Relaxed structures from a DFT study of interstitial N at the Frank partial of interstitial type in Si (Fd-3m)

They can include metastable forms and reference structures, such as a clean host or a free molecule. Learned potentials proposed many of the starting structures, and made any amorphous part.

The defect in the dipole's cell (NSi624, charge -1), relaxed in r2SCAN:
625
Lattice="20.0514 -20.3168 -0.0005 20.2121 20.3168 -0.0013 0 0 15.3992" pbc="T T T"
Si 25.354 -12.403 0.014
Si 25.367 -10.061 0.046
Si 18.635 -9.765 0.017
Si 14.113 -9.145 0.009
Si 20.882 -9.03 0.032
Si 14.134 -6.755 0.042
Si 25.643 -0.647 0.007
Si 25.575 6.783 0.042
Si 18.805 9.019 0.032
Si 25.593 9.176 0.003
Si 21.055 9.766 0.013
Si 14.33 12.405 0.017
Si 27.653 -9.536 0.087
Si 27.643 -7.157 0.095
Si 20.903 -6.684 0.064
Si 29.9 -6.558 0.107
Si 23.178 -6.018 0.075
Si 16.368 -5.891 0.061
Si 29.908 -4.157 0.134
Si 23.203 -3.656 0.099
Si 16.387 -3.512 0.106
Si 25.482 -3.013 0.103
Si 11.805 -2.804 0.116
Si 18.666 -2.738 0.108
Si 21.06 2.741 0.105
Si 23.341 3.516 0.094
Si 16.462 3.605 0.124
Si 23.346 5.9 0.054
Si 16.502 5.981 0.087
Si 9.779 6.557 0.121
Si 18.783 6.667 0.066
Si 12.043 7.142 0.107
Si 12.037 9.524 0.089
Si 14.321 10.06 0.05
Si 18.732 -0.368 0.171
Si 21.015 0.367 0.154
Si 14.174 2.896 0.155
Si 28.006 2.981 0.186
Si 9.76 4.162 0.169
Si 14.184 0.477 0.268
Si 11.922 -0.292 0.421
Si 28.479 0.592 0.609
Si 8.297 -1.339 1.474
Si 6.009 -1.138 1.603
Si 31.506 1.435 1.575
Si 33.694 -1.096 1.686
Si 5.951 1.123 1.66
Si 33.758 1.168 1.675
Si 3.84 1.951 1.748
Si 22.076 18.347 1.741
Si 19.737 -19.147 1.764
Si 6.392 -4.768 1.844
Si 8.511 -3.633 1.843
Si 35.807 -1.94 1.75
Si 37.802 1.984 1.754
Si 22.129 16.005 1.84
Si 19.927 19.157 1.763
Si 24.116 -16.067 1.873
Si 17.554 -15.99 1.853
Si 19.751 -15.204 1.865
Si 26.441 -13.258 1.938
Si 13.085 -13.173 1.891
Si 19.748 -12.872 1.903
Si 15.266 -12.211 1.903
Si 21.985 -12.149 1.919
Si 15.269 -9.855 1.933
Si 10.807 -9.553 1.903
Si 17.498 -9.01 1.947
Si 10.863 -7.181 1.893
Si 33.314 -4.721 1.901
Si 35.613 -4.243 1.874
Si 31.227 3.714 1.897
Si 6.361 4.734 1.897
Si 33.331 4.824 1.874
Si 28.841 7.244 1.911
Si 22.206 9.025 1.94
Si 28.893 9.612 1.905
Si 24.434 9.885 1.925
Si 17.705 12.156 1.917
Si 24.441 12.244 1.889
Si 19.941 12.881 1.897
Si 26.624 13.223 1.87
Si 13.243 13.267 1.94
Si 19.934 15.214 1.858
Si 28.739 -10.448 2.016
Si 22.007 -9.814 1.954
Si 24.285 -9.189 1.973
Si 30.992 -7.49 2.018
Si 24.308 -6.825 2.001
Si 17.519 -6.648 1.982
Si 26.592 -6.206 2.024
Si 12.979 -6.015 1.972
Si 19.783 -5.881 1.993
Si 26.629 -3.796 2.046
Si 12.975 -3.583 2.031
Si 19.823 -3.515 2.027
Si 22.118 -2.797 2.03
Si 15.234 -2.728 2.038
Si 22.257 -0.421 2.029
Si 24.604 0.314 2.007
Si 24.53 2.728 2.003
Si 17.612 2.799 2.048
Si 19.903 3.524 2.025
Si 19.929 5.889 1.992
Si 26.725 6.083 1.989
Si 13.111 6.207 2.034
Si 22.192 6.661 1.974
Si 15.392 6.828 2.009
Si 8.694 7.49 2.031
Si 15.412 9.192 1.976
Si 17.688 9.819 1.954
Si 10.952 10.445 2.015
Si 28.905 -3.12 2.106
Si 17.588 0.423 2.099
Si 10.795 3.154 2.128
Si 26.75 3.665 2.063
Si 13.075 3.8 2.07
Si 15.319 -0.335 2.163
Si 10.877 0.718 2.421
Si 28.947 -0.678 2.569
Si 8.824 -0.069 3.337
Si 30.959 0.136 3.43
Si 5.029 -1.929 3.551
Si 32.576 -1.567 3.65
Si 7.148 1.592 3.581
Si 34.696 1.96 3.624
Si 20.751 -18.346 3.696
Si 2.872 -1.163 3.657
Si 36.82 -1.141 3.679
Si 2.837 1.151 3.673
Si 36.835 1.174 3.69
Si 18.909 18.354 3.691
Si 20.827 -16.003 3.786
Si 23.045 -15.268 3.801
Si 16.474 -15.215 3.79
Si 23.076 -12.954 3.841
Si 16.429 -12.894 3.824
Si 18.643 -12.094 3.833
Si 11.952 -10.212 3.83
Si 9.712 -6.531 3.808
Si 5.186 -4.218 3.76
Si 9.735 -4.145 3.792
Si 32.245 -3.855 3.827
Si 7.445 3.877 3.818
Si 29.972 4.203 3.824
Si 34.521 4.251 3.789
Si 29.986 6.586 3.827
Si 32.118 7.744 3.816
Si 27.743 10.26 3.83
Si 21.056 12.109 3.825
Si 27.794 12.621 3.804
Si 23.27 12.918 3.81
Si 16.613 12.96 3.84
Si 23.228 15.24 3.77
Si 16.638 15.275 3.801
Si 18.856 16.01 3.78
Si 25.357 -12.398 3.864
Si 25.373 -10.055 3.896
Si 18.646 -9.753 3.868
Si 27.658 -9.526 3.936
Si 14.111 -9.147 3.861
Si 20.896 -9.01 3.882
Si 27.655 -7.144 3.946
Si 14.134 -6.756 3.893
Si 20.924 -6.659 3.915
Si 23.204 -5.974 3.928
Si 16.369 -5.889 3.91
Si 21.068 2.741 3.945
Si 23.35 3.507 3.927
Si 23.346 5.897 3.898
Si 16.503 5.981 3.935
Si 18.783 6.667 3.913
Si 25.563 6.804 3.904
Si 18.805 9.02 3.88
Si 25.585 9.19 3.862
Si 12.038 9.524 3.936
Si 21.055 9.767 3.862
Si 14.322 10.058 3.899
Si 14.332 12.403 3.864
Si 29.916 -6.55 3.958
Si 29.931 -4.147 3.997
Si 23.254 -3.598 3.958
Si 16.39 -3.509 3.954
Si 25.542 -2.89 3.981
Si 11.804 -2.804 3.966
Si 18.67 -2.735 3.953
Si 18.763 -0.365 3.994
Si 21.065 0.367 3.96
Si 14.175 2.896 4.002
Si 27.911 2.855 3.992
Si 16.462 3.605 3.97
Si 9.759 4.161 4.019
Si 9.779 6.556 3.971
Si 12.043 7.142 3.955
Si 25.569 -0.467 4.066
Si 14.182 0.477 4.113
Si 11.921 -0.292 4.268
Si 27.804 0.338 4.321
Si 8.292 -1.339 5.325
Si 31.426 1.383 5.407
Si 6.003 -1.138 5.456
Si 5.945 1.123 5.512
Si 33.705 1.16 5.518
Si 19.752 -19.15 5.628
Si 35.859 -1.945 5.626
Si 33.761 -1.101 5.58
Si 3.832 1.95 5.603
Si 37.824 1.983 5.626
Si 22.074 18.346 5.592
Si 19.925 19.155 5.616
Si 24.115 -16.068 5.724
Si 17.562 -15.991 5.709
Si 19.756 -15.203 5.718
Si 13.075 -13.188 5.738
Si 10.863 -7.184 5.742
Si 6.391 -4.765 5.696
Si 33.326 -4.728 5.75
Si 35.623 -4.245 5.727
Si 8.509 -3.632 5.694
Si 31.194 3.68 5.723
Si 6.361 4.734 5.746
Si 33.311 4.804 5.718
Si 24.437 12.25 5.743
Si 19.942 12.88 5.748
Si 26.622 13.227 5.724
Si 19.935 15.213 5.71
Si 22.13 16.004 5.691
Si 26.441 -13.258 5.788
Si 19.752 -12.871 5.754
Si 15.259 -12.218 5.751
Si 21.987 -12.147 5.769
Si 15.266 -9.861 5.782
Si 22.008 -9.812 5.804
Si 10.803 -9.557 5.752
Si 24.284 -9.188 5.822
Si 17.497 -9.013 5.796
Si 17.517 -6.651 5.831
Si 12.977 -6.015 5.821
Si 19.78 -5.882 5.842
Si 19.927 5.888 5.839
Si 26.721 6.053 5.829
Si 22.19 6.658 5.82
Si 28.831 7.229 5.757
Si 22.204 9.024 5.789
Si 15.413 9.191 5.825
Si 28.891 9.601 5.753
Si 17.689 9.818 5.804
Si 24.428 9.893 5.781
Si 17.706 12.154 5.767
Si 13.251 13.262 5.791
Si 28.741 -10.447 5.864
Si 30.999 -7.493 5.868
Si 24.308 -6.824 5.85
Si 26.589 -6.207 5.872
Si 26.627 -3.798 5.9
Si 12.975 -3.583 5.879
Si 19.817 -3.519 5.875
Si 22.104 -2.792 5.883
Si 15.234 -2.728 5.885
Si 22.143 -0.415 5.925
Si 17.597 0.423 5.928
Si 24.48 2.742 5.877
Si 17.611 2.799 5.893
Si 19.901 3.522 5.868
Si 26.729 3.62 5.897
Si 13.077 3.799 5.918
Si 13.113 6.206 5.882
Si 15.394 6.827 5.858
Si 8.695 7.491 5.88
Si 10.955 10.443 5.863
Si 28.902 -3.143 5.961
Si 15.324 -0.335 6.001
Si 24.407 0.345 5.956
Si 10.797 3.153 5.977
Si 28.827 -0.701 6.284
Si 10.88 0.717 6.269
Si 8.828 -0.068 7.184
Si 30.859 0.089 7.24
Si 5.021 -1.927 7.405
Si 7.152 1.593 7.428
Si 32.529 -1.578 7.479
Si 2.861 -1.164 7.514
Si 2.835 1.15 7.533
Si 36.805 1.174 7.537
Si 34.654 1.951 7.467
Si 20.748 -18.348 7.563
Si 20.827 -16.005 7.639
Si 16.463 -15.221 7.638
Si 5.184 -4.216 7.612
Si 9.737 -4.145 7.64
Si 36.842 -1.14 7.555
Si 34.506 4.244 7.636
Si 23.227 15.241 7.624
Si 18.857 16.01 7.633
Si 18.925 18.353 7.557
Si 23.045 -15.269 7.652
Si 23.075 -12.955 7.691
Si 16.423 -12.899 7.672
Si 25.355 -12.401 7.713
Si 18.638 -12.098 7.682
Si 11.949 -10.219 7.677
Si 25.37 -10.058 7.744
Si 18.642 -9.757 7.717
Si 14.106 -9.151 7.708
Si 20.892 -9.014 7.731
Si 14.131 -6.76 7.742
Si 9.713 -6.532 7.656
Si 32.244 -3.87 7.672
Si 7.446 3.877 7.667
Si 29.958 4.18 7.663
Si 29.982 6.568 7.67
Si 25.562 6.789 7.746
Si 32.11 7.736 7.662
Si 18.804 9.018 7.732
Si 25.588 9.18 7.706
Si 21.055 9.764 7.713
Si 14.324 10.056 7.749
Si 27.743 10.255 7.676
Si 21.055 12.107 7.677
Si 14.336 12.4 7.717
Si 27.796 12.617 7.651
Si 23.268 12.919 7.665
Si 16.615 12.958 7.692
Si 16.64 15.272 7.655
Si 27.656 -9.53 7.784
Si 27.652 -7.149 7.792
Si 20.917 -6.664 7.763
Si 29.915 -6.565 7.806
Si 23.196 -5.98 7.776
Si 16.364 -5.893 7.759
Si 29.932 -4.169 7.844
Si 23.239 -3.604 7.806
Si 16.383 -3.514 7.803
Si 25.523 -2.896 7.827
Si 11.805 -2.803 7.814
Si 18.659 -2.739 7.802
Si 20.976 0.373 7.834
Si 21.041 2.745 7.802
Si 27.895 2.827 7.827
Si 23.316 3.526 7.792
Si 16.465 3.604 7.82
Si 23.334 5.906 7.754
Si 16.504 5.98 7.785
Si 9.78 6.554 7.818
Si 18.784 6.665 7.764
Si 12.045 7.138 7.803
Si 12.041 9.519 7.783
Si 25.516 -0.473 7.917
Si 18.708 -0.367 7.855
Si 14.177 2.896 7.852
Si 9.761 4.159 7.867
Si 14.189 0.477 7.958
Si 11.927 -0.291 8.114
Si 27.771 0.306 8.108
Si 8.298 -1.339 9.172
Si 31.361 1.354 9.24
Si 6.01 -1.138 9.302
Si 33.71 -1.108 9.42
Si 5.956 1.123 9.361
Si 33.65 1.154 9.36
Si 19.721 -19.149 9.484
Si 6.393 -4.767 9.544
Si 8.512 -3.633 9.542
Si 35.821 -1.941 9.473
Si 3.846 1.95 9.45
Si 37.781 1.977 9.485
Si 22.128 16.006 9.544
Si 22.068 18.348 9.455
Si 19.916 19.156 9.487
Si 24.117 -16.067 9.573
Si 17.551 -15.995 9.558
Si 19.748 -15.208 9.567
Si 26.442 -13.261 9.636
Si 13.067 -13.195 9.584
Si 19.745 -12.876 9.603
Si 15.251 -12.224 9.599
Si 21.981 -12.153 9.618
Si 15.261 -9.866 9.63
Si 10.801 -9.559 9.599
Si 17.491 -9.018 9.644
Si 10.863 -7.186 9.59
Si 33.321 -4.731 9.601
Si 35.616 -4.245 9.577
Si 31.179 3.66 9.565
Si 6.362 4.732 9.595
Si 33.295 4.794 9.565
Si 28.829 7.22 9.6
Si 22.205 9.025 9.643
Si 28.892 9.594 9.598
Si 24.433 9.883 9.63
Si 17.704 12.155 9.622
Si 24.441 12.242 9.592
Si 19.941 12.881 9.6
Si 26.624 13.224 9.571
Si 13.248 13.258 9.641
Si 19.933 15.214 9.563
Si 28.74 -10.455 9.71
Si 22.002 -9.818 9.652
Si 24.279 -9.197 9.67
Si 30.999 -7.51 9.713
Si 24.299 -6.835 9.697
Si 17.51 -6.657 9.679
Si 26.579 -6.222 9.717
Si 12.976 -6.016 9.669
Si 19.771 -5.889 9.69
Si 26.61 -3.816 9.739
Si 12.973 -3.584 9.729
Si 19.803 -3.526 9.724
Si 22.086 -2.801 9.729
Si 15.23 -2.729 9.736
Si 24.463 2.736 9.722
Si 19.896 3.526 9.731
Si 26.715 3.609 9.732
Si 19.926 5.89 9.695
Si 26.719 6.041 9.671
Si 13.113 6.206 9.733
Si 22.189 6.661 9.68
Si 15.394 6.826 9.709
Si 8.695 7.485 9.727
Si 15.412 9.191 9.678
Si 17.689 9.818 9.656
Si 10.956 10.431 9.71
Si 28.885 -3.17 9.791
Si 22.092 -0.425 9.763
Si 24.338 0.34 9.782
Si 17.574 0.424 9.795
Si 17.606 2.799 9.75
Si 10.798 3.153 9.827
Si 13.078 3.799 9.769
Si 15.311 -0.335 9.86
Si 28.799 -0.734 10.071
Si 10.885 0.717 10.118
Si 8.832 -0.07 11.034
Si 30.797 0.074 11.095
Si 5.034 -1.929 11.251
Si 32.487 -1.577 11.333
Si 7.158 1.592 11.28
Si 34.576 1.934 11.336
Si 20.757 -18.347 11.398
Si 2.879 -1.162 11.36
Si 36.782 -1.143 11.419
Si 2.843 1.15 11.374
Si 36.746 1.172 11.397
Si 18.881 18.357 11.415
Si 20.826 -16.005 11.486
Si 23.044 -15.271 11.501
Si 16.453 -15.228 11.485
Si 23.072 -12.959 11.539
Si 16.415 -12.905 11.519
Si 18.631 -12.105 11.531
Si 11.95 -10.217 11.524
Si 9.713 -6.533 11.504
Si 5.187 -4.218 11.46
Si 9.738 -4.147 11.49
Si 32.227 -3.874 11.52
Si 7.447 3.878 11.517
Si 29.948 4.18 11.503
Si 34.493 4.234 11.482
Si 29.984 6.567 11.513
Si 32.108 7.739 11.508
Si 27.744 10.252 11.521
Si 21.056 12.108 11.527
Si 27.796 12.614 11.499
Si 23.27 12.917 11.511
Si 16.609 12.963 11.545
Si 23.229 15.239 11.472
Si 16.633 15.278 11.508
Si 18.85 16.012 11.484
Si 25.353 -12.407 11.561
Si 25.365 -10.067 11.592
Si 18.636 -9.764 11.566
Si 27.652 -9.546 11.629
Si 14.106 -9.151 11.557
Si 20.885 -9.023 11.58
Si 27.645 -7.173 11.633
Si 14.131 -6.76 11.59
Si 20.907 -6.674 11.611
Si 29.91 -6.59 11.646
Si 23.184 -5.995 11.622
Si 16.363 -5.894 11.608
Si 23.222 -3.622 11.649
Si 23.342 5.898 11.609
Si 16.502 5.981 11.638
Si 18.782 6.667 11.617
Si 25.573 6.775 11.6
Si 18.804 9.019 11.583
Si 25.592 9.17 11.558
Si 12.038 9.522 11.638
Si 21.054 9.766 11.565
Si 14.322 10.059 11.601
Si 14.33 12.404 11.571
Si 29.917 -4.204 11.667
Si 16.38 -3.515 11.654
Si 25.503 -2.921 11.666
Si 11.805 -2.804 11.665
Si 18.655 -2.741 11.654
Si 25.435 -0.497 11.709
Si 18.707 -0.369 11.712
Si 20.977 0.368 11.695
Si 21.051 2.741 11.66
Si 27.884 2.813 11.655
Si 14.174 2.897 11.705
Si 23.335 3.515 11.656
Si 16.461 3.605 11.674
Si 9.762 4.161 11.718
Si 9.78 6.556 11.67
Si 12.044 7.14 11.656
Si 27.655 0.283 11.821
Si 14.185 0.478 11.817
Si 11.924 -0.292 11.969
Si 8.301 -1.339 13.023
Si 31.233 1.342 13.123
Si 6.013 -1.138 13.153
Si 5.955 1.123 13.21
Si 33.548 1.159 13.239
Si 19.739 -19.149 13.315
Si 35.745 -1.923 13.347
Si 33.607 -1.099 13.311
Si 3.844 1.951 13.298
Si 37.804 1.979 13.303
Si 22.078 18.346 13.291
Si 19.929 19.156 13.317
Si 24.116 -16.066 13.423
Si 17.551 -15.995 13.403
Si 19.747 -15.209 13.414
Si 13.065 -13.192 13.43
Si 15.251 -12.224 13.447
Si 10.804 -9.558 13.447
Si 10.863 -7.184 13.439
Si 6.394 -4.768 13.394
Si 35.604 -4.235 13.428
Si 8.512 -3.634 13.392
Si 31.166 3.67 13.413
Si 6.362 4.734 13.446
Si 33.291 4.797 13.408
Si 28.839 7.222 13.447
Si 28.893 9.597 13.444
Si 24.441 12.243 13.439
Si 19.941 12.881 13.448
Si 26.625 13.222 13.419
Si 19.933 15.214 13.41
Si 22.129 16.004 13.391
Si 26.441 -13.259 13.487
Si 19.742 -12.879 13.451
Si 21.977 -12.16 13.467
Si 15.261 -9.865 13.478
Si 21.994 -9.828 13.502
Si 24.269 -9.214 13.518
Si 17.49 -9.019 13.494
Si 24.281 -6.859 13.542
Si 17.509 -6.658 13.529
Si 12.978 -6.016 13.519
Si 19.771 -5.893 13.541
Si 33.31 -4.721 13.453
Si 19.927 5.889 13.545
Si 26.736 6.026 13.528
Si 22.191 6.661 13.528
Si 22.206 9.025 13.492
Si 15.411 9.192 13.527
Si 17.688 9.818 13.505
Si 24.434 9.885 13.476
Si 17.705 12.155 13.469
Si 13.239 13.267 13.495
Si 28.738 -10.451 13.564
Si 30.99 -7.498 13.572
Si 26.563 -6.269 13.558
Si 26.583 -3.885 13.571
Si 12.974 -3.584 13.58
Si 19.802 -3.53 13.573
Si 28.854 -3.234 13.594
Si 22.086 -2.813 13.579
Si 15.233 -2.728 13.589
Si 22.107 -0.436 13.62
Si 24.363 0.309 13.634
Si 24.498 2.713 13.586
Si 17.608 2.799 13.601
Si 19.898 3.524 13.581
Si 26.766 3.58 13.604
Si 13.076 3.8 13.621
Si 13.112 6.207 13.585
Si 15.392 6.828 13.56
Si 8.694 7.489 13.579
Si 10.952 10.44 13.566
Si 15.316 -0.335 13.715
Si 17.584 0.423 13.654
Si 10.797 3.155 13.678
Si 28.471 -0.834 13.766
Si 10.881 0.719 13.971
Si 8.83 -0.069 14.885
Si 30.612 0.169 15.04
Si 5.031 -1.929 15.1
N 27.36 -0.39 15.083
Si 7.155 1.593 15.129
Si 34.64 1.955 15.129
Si 20.753 -18.346 15.243
Si 32.352 -1.539 15.227
Si 2.874 -1.163 15.206
Si 36.821 -1.138 15.235
Si 2.84 1.151 15.222
Si 36.794 1.177 15.214
Si 18.909 18.354 15.242
Si 20.826 -16.004 15.334
Si 16.457 -15.223 15.333
Si 5.187 -4.218 15.309
Si 9.737 -4.146 15.34
Si 34.498 4.245 15.326
Si 27.797 12.615 15.349
Si 23.229 15.239 15.32
Si 18.852 16.011 15.33
Si 23.044 -15.269 15.351
Si 23.073 -12.957 15.39
Si 16.418 -12.901 15.369
Si 18.632 -12.104 15.381
Si 11.955 -10.202 15.376
Si 9.714 -6.533 15.355
Si 32.221 -3.856 15.376
Si 7.446 3.878 15.368
Si 30.028 4.271 15.383
Si 30.004 6.628 15.375
Si 32.132 7.76 15.364
Si 27.748 10.252 15.372
Si 21.057 12.109 15.376
Si 23.271 12.917 15.36
Si 16.61 12.962 15.389
Si 16.632 15.277 15.35
